Relaxed structures from a DFT study of interstitial B inside the layer in free-standing monolayer 2H-MoTe2

They can include metastable forms and reference structures, such as a clean host or a free molecule. Learned potentials proposed many of the starting structures, and made any amorphous part.

A slab (BMo36Te72, net moment 1 μB), relaxed in rev-vdW-DF2:
109
Lattice="21.2289 0 0 -10.6145 18.3848 0 0 0 20" pbc="T T F"
Te -1.745 5.144 8.141
Te 5.183 17.292 8.08
Te -8.803 17.366 8.138
Te 3.574 2.047 8.194
Te 7.093 2.047 8.187
Te 10.616 2.04 8.183
Te 14.152 2.013 8.201
Te 17.705 2.013 8.246
Te 0.079 2.09 8.178
Te 1.789 5.137 8.195
Te 5.324 5.117 8.189
Te 8.859 5.112 8.19
Te 12.398 5.098 8.197
Te 15.94 5.093 8.189
Te -3.537 8.162 8.202
Te 0.006 8.182 8.188
Te 3.549 8.184 8.189
Te 7.087 8.18 8.19
Te 10.621 8.174 8.187
Te 14.155 8.165 8.19
Te -5.313 11.231 8.186
Te -1.78 11.23 8.187
Te 1.755 11.229 8.186
Te 5.305 11.237 8.183
Te 12.38 11.239 8.189
Te 8.845 11.251 8.196
Te -7.084 14.304 8.2
Te -3.548 14.292 8.186
Te -0.026 14.285 8.18
Te 3.5 14.271 8.195
Te 7.049 14.313 8.2
Te 10.611 14.322 8.187
Te 1.725 17.346 8.194
Te -5.295 17.364 8.186
Te -1.781 17.355 8.185
Te 8.826 17.391 8.247
Mo 0.138 0.009 9.999
Mo 7.081 0.002 9.998
Mo 10.586 0.002 9.999
B 19.257 0.905 10
Mo 12.382 3.045 9.999
Mo 1.822 3.096 10
Mo 5.336 3.073 9.999
Mo 8.86 3.068 9.999
Mo 15.915 3.059 10.001
Mo -1.692 3.179 10.002
Mo -3.507 6.102 10.002
Mo -0.003 6.146 10.001
Mo 3.56 6.148 10
Mo 7.092 6.137 9.999
Mo 10.627 6.133 9.999
Mo 14.174 6.123 10
Mo -1.764 9.194 10.001
Mo 1.773 9.196 10
Mo 5.318 9.203 9.999
Mo 8.855 9.2 9.999
Mo 12.385 9.193 9.999
Mo 15.915 9.193 10
Mo 3.526 12.231 9.999
Mo -3.548 12.251 9.999
Mo -0.015 12.251 9.999
Mo 7.059 12.264 9.999
Mo 10.62 12.278 9.998
Mo 14.149 12.251 9.999
Mo -5.303 15.325 9.998
Mo -1.782 15.311 9.998
Mo 1.728 15.298 9.999
Mo 5.25 15.336 9.999
Mo 8.836 15.317 9.999
Mo -8.853 15.361 9.998
Mo 6.795 18.223 10.001
Mo 3.523 18.327 10
Mo -7.064 18.374 9.999
Te 3.575 2.046 11.805
Te 7.094 2.046 11.81
Te 10.615 2.04 11.815
Te 14.151 2.012 11.799
Te 17.705 2.013 11.756
Te 0.08 2.089 11.824
Te 1.791 5.137 11.807
Te 5.326 5.117 11.809
Te 8.859 5.112 11.808
Te 12.397 5.098 11.802
Te 15.939 5.094 11.813
Te -3.538 8.163 11.799
Te 0.007 8.184 11.813
Te 3.55 8.185 11.811
Te 7.088 8.18 11.808
Te 10.621 8.175 11.811
Te 14.154 8.166 11.81
Te -5.313 11.233 11.812
Te -1.781 11.232 11.812
Te 1.755 11.23 11.813
Te 5.305 11.237 11.815
Te 12.38 11.239 11.809
Te 8.845 11.251 11.801
Te -7.083 14.304 11.797
Te -3.548 14.293 11.81
Te -0.026 14.285 11.817
Te 3.5 14.27 11.803
Te 7.049 14.312 11.798
Te 10.612 14.321 11.81
Te 1.724 17.345 11.804
Te -5.294 17.364 11.811
Te -1.782 17.355 11.811
Te 8.827 17.39 11.754
Te -1.745 5.144 11.862
Te 5.182 17.291 11.92
Te -8.802 17.365 11.86

A slab (BMo36Te72, charge -1), relaxed in rev-vdW-DF2:
109
Lattice="21.2289 0 0 -10.6145 18.3848 0 0 0 20" pbc="T T F"
Te -1.77 5.187 8.101
Te -8.776 17.322 8.104
Te 5.237 17.323 8.106
Te 0.001 2.043 8.24
Te 3.54 2.024 8.199
Te 7.079 2.04 8.191
Te 10.61 2.04 8.191
Te 14.148 2.025 8.199
Te 17.686 2.044 8.241
Te 1.755 5.117 8.198
Te 5.299 5.102 8.2
Te 8.844 5.107 8.195
Te 12.39 5.103 8.199
Te 15.934 5.118 8.196
Te -3.541 8.191 8.196
Te 0.003 8.191 8.197
Te 3.538 8.175 8.192
Te 7.075 8.172 8.196
Te 10.613 8.172 8.195
Te 14.152 8.176 8.19
Te -5.301 11.24 8.188
Te -1.768 11.246 8.188
Te 1.764 11.24 8.19
Te 5.303 11.234 8.194
Te 8.844 11.244 8.203
Te 12.386 11.235 8.192
Te -7.061 14.288 8.199
Te -3.53 14.296 8.188
Te -0.007 14.296 8.19
Te 3.523 14.288 8.202
Te 7.059 14.305 8.202
Te 10.629 14.305 8.201
Te -5.289 17.356 8.198
Te -1.769 17.357 8.19
Te 1.751 17.356 8.2
Te 8.844 17.359 8.244
Mo 7.091 0 10.002
Mo 10.599 0 10.003
B 19.46 1.022 9.998
Mo 1.789 3.076 9.998
Mo 5.312 3.052 10.001
Mo 8.844 3.063 10.002
Mo 12.377 3.052 10.001
Mo 15.898 3.078 9.999
Mo -1.77 3.283 9.997
Mo -3.502 6.145 9.998
Mo -0.039 6.145 9.998
Mo 3.529 6.139 10.001
Mo 7.074 6.128 10.003
Mo 10.615 6.128 10.002
Mo 14.16 6.14 9.999
Mo -5.314 9.207 10
Mo -1.769 9.216 10
Mo 1.776 9.206 10.002
Mo 5.306 9.193 10.004
Mo 8.845 9.193 10.004
Mo 12.383 9.193 10.002
Mo -7.068 12.243 10.002
Mo 3.53 12.243 10.005
Mo -3.533 12.26 10.002
Mo -0.004 12.26 10.004
Mo 7.062 12.258 10.005
Mo 10.628 12.259 10.004
Mo -8.814 15.345 10.002
Mo -5.287 15.309 10.003
Mo -1.769 15.315 10.004
Mo 1.749 15.309 10.005
Mo 5.275 15.346 10.004
Mo 8.845 15.294 10.003
Mo -10.425 18.275 10
Mo -7.082 18.343 10.001
Mo 3.542 18.345 10.002
Mo 6.886 18.276 10.001
Te 0.001 2.044 11.756
Te 3.538 2.025 11.801
Te 7.078 2.041 11.813
Te 10.611 2.042 11.813
Te 14.15 2.027 11.802
Te 17.687 2.046 11.756
Te 1.753 5.116 11.8
Te 5.297 5.102 11.803
Te 8.845 5.107 11.81
Te 12.392 5.103 11.802
Te 15.935 5.118 11.8
Te -3.541 8.189 11.802
Te 0.001 8.188 11.804
Te 3.536 8.173 11.813
Te 7.075 8.17 11.811
Te 10.615 8.171 11.81
Te 14.154 8.175 11.811
Te -5.301 11.238 11.815
Te -1.769 11.243 11.817
Te 1.763 11.238 11.817
Te 5.303 11.233 11.816
Te 8.846 11.244 11.805
Te 12.387 11.234 11.813
Te -7.062 14.288 11.805
Te -3.531 14.295 11.818
Te -0.008 14.295 11.819
Te 3.523 14.288 11.808
Te 7.06 14.307 11.806
Te 10.63 14.307 11.805
Te -5.291 17.357 11.806
Te -1.77 17.358 11.816
Te 1.752 17.358 11.807
Te 8.845 17.362 11.758
Te -1.771 5.186 11.893
Te -8.777 17.324 11.897
Te 5.238 17.326 11.899
